Relaxed structures: CsGaRe2O6

Shear strain was applied to CsGaRe2O6 between [100] and [001]. The strain is the decrease of the right angle between them, in hundredths of a radian. Indices refer to the conventional cell of the ordered crystal (P4/mmm). Only the atoms relaxed in the strained cells.

CsGaRe2O6 (P4/mmm), +1.12% shear strain between [100] and [001], spin-polarized, relaxed in PBEsol (Quantum ESPRESSO):
{"group": "P2/m", "cell": {"a": 3.774, "b": 5.916, "c": 5.916, "beta": 90.64}, "sites": [["Cs", "1h", 0.5, 0.5, 0.5], ["Ga", "1a", 0, 0, 0], ["O", "1e", 0.5, 0.5, 0], ["O", "1g", 0.5, 0, 0.5], ["O", "4o", 0.0014, 0.2234, 0.7766], ["Re", "1b", 0, 0.5, 0], ["Re", "1c", 0, 0, 0.5]]}

CsGaRe2O6 (P4/mmm), +2.25% shear strain between [100] and [001], spin-polarized, relaxed in PBEsol (Quantum ESPRESSO):
{"group": "P2/m", "cell": {"a": 3.775, "b": 5.916, "c": 5.917, "beta": 91.29}, "sites": [["Cs", "1h", 0.5, 0.5, 0.5], ["Ga", "1a", 0, 0, 0], ["O", "1e", 0.5, 0.5, 0], ["O", "1g", 0.5, 0, 0.5], ["O", "4o", 0.0029, 0.2234, 0.7766], ["Re", "1b", 0, 0.5, 0], ["Re", "1c", 0, 0, 0.5]]}

CsGaRe2O6 (P4/mmm), +3.38% shear strain between [100] and [001], spin-polarized, relaxed in PBEsol (Quantum ESPRESSO):
{"group": "P2/m", "cell": {"a": 3.775, "b": 5.916, "c": 5.917, "beta": 91.94}, "sites": [["Cs", "1h", 0.5, 0.5, 0.5], ["Ga", "1a", 0, 0, 0], ["O", "1e", 0.5, 0.5, 0], ["O", "1g", 0.5, 0, 0.5], ["O", "4o", 0.0044, 0.2233, 0.7767], ["Re", "1b", 0, 0.5, 0], ["Re", "1c", 0, 0, 0.5]]}
